Relaxed structures from a DFT study of BH3 adsorbed on bare monoclinic ZrO2(-111)

They can include metastable forms and reference structures, such as a clean host or a free molecule. Learned potentials proposed many of the starting structures, and made any amorphous part.

A slab (BH3O72Zr36), relaxed in r2SCAN+rVV10 with the first 36 atoms held:
112
Lattice="11.9703 0 0 -4.9808 11.1149 0 0 0 26" pbc="T T F"
O 8.003 3.232 5
O 2.352 6.937 5
O -3.298 10.642 5
O 10.682 0.442 5.446
O 5.032 4.147 5.446
O -0.619 7.852 5.446
O 4.436 0.532 5.537
O -1.214 4.237 5.537
O 5.106 7.942 5.537
O 8.232 0.659 5.926
Zr 9.528 2.347 5.899
O 2.582 4.364 5.926
Zr 3.877 6.052 5.899
O -3.069 8.069 5.926
Zr -1.773 9.757 5.899
O 1.8 2.027 6.142
O 8.12 5.732 6.142
O 2.47 9.437 6.142
Zr 3.832 2.599 6.155
Zr -1.819 6.304 6.155
Zr 4.501 10.009 6.155
Zr 6.307 0.128 6.431
Zr 0.589 0.353 6.428
Zr 0.657 3.833 6.431
Zr 6.909 4.058 6.428
Zr 6.976 7.538 6.431
Zr 1.258 7.763 6.428
O 5.876 2.143 6.948
O 0.226 5.848 6.948
O 6.546 9.553 6.948
O -0.562 2.257 7.149
O 5.758 5.962 7.149
O 0.108 9.667 7.149
O 8.593 3.098 7.498
O 2.943 6.803 7.498
O -2.708 10.508 7.498
O 3.772 2.962 8.145
O -1.879 6.653 8.135
O 4.446 10.367 8.137
O 6.692 0.213 8.511
O 1.049 3.919 8.515
O 7.358 7.623 8.506
O 0.245 0.307 8.739
O 6.56 4.009 8.737
O 0.913 7.707 8.74
Zr 6.209 9.477 9.047
Zr 5.535 2.07 9.053
Zr -0.105 5.769 9.051
O 4.253 0.469 9.205
O -1.398 4.177 9.211
O 4.915 7.884 9.206
Zr -0.274 2.292 9.291
Zr 6.043 5.995 9.285
Zr 0.392 9.695 9.287
Zr 8.616 3.608 9.515
Zr 2.965 7.305 9.526
Zr -2.683 11.02 9.514
O 9.737 1.721 9.599
O 4.093 5.427 9.62
O -1.566 9.13 9.585
Zr -2.853 7.536 9.749
Zr 8.448 0.127 9.751
Zr 2.807 3.827 9.788
O 1.784 1.901 10.09
O 8.097 5.594 10.072
O 2.456 9.296 10.067
O 7.296 1.983 10.295
O 1.64 5.676 10.312
O -4.009 9.383 10.29
O 4.563 2.927 10.68
O -1.09 6.666 10.654
O 5.237 10.357 10.669
O -0.268 2.775 11.311
O 6.088 6.543 11.299
O 0.411 10.169 11.312
O -2.394 11.023 11.629
O 8.894 3.64 11.657
O 3.243 7.348 11.683
O 8.11 0.055 11.849
O 2.497 3.766 11.917
O -3.184 7.466 11.857
Zr 1.429 1.846 12.389
Zr 7.687 2.064 12.373
Zr 7.742 5.546 12.384
Zr 1.997 5.783 12.413
Zr 2.11 9.248 12.376
Zr -3.599 9.485 12.365
Zr -1.159 6.994 12.64
Zr 5.181 10.748 12.646
O 0.232 0.182 12.658
Zr 4.531 3.208 12.7
O 6.543 3.859 12.708
O 0.88 7.567 12.69
O 0.055 5.23 12.774
O 5.765 1.502 12.866
Zr -1.199 3.553 12.901
Zr 5.188 7.352 12.883
O 6.45 8.99 12.895
Zr -0.529 10.91 12.914
O 4.035 5.431 13.201
O 3.309 1.646 13.338
O 9.55 1.658 13.272
O -1.745 9.074 13.28
O -2.361 5.459 13.368
O 3.998 9.196 13.351
O 0.33 2.684 13.804
O 6.668 6.414 13.797
O 1.025 10.064 13.807
B 3.508 5.034 14.536
H 2.24 5.104 14.476
H 3.748 3.824 14.734
H 3.901 5.709 15.455
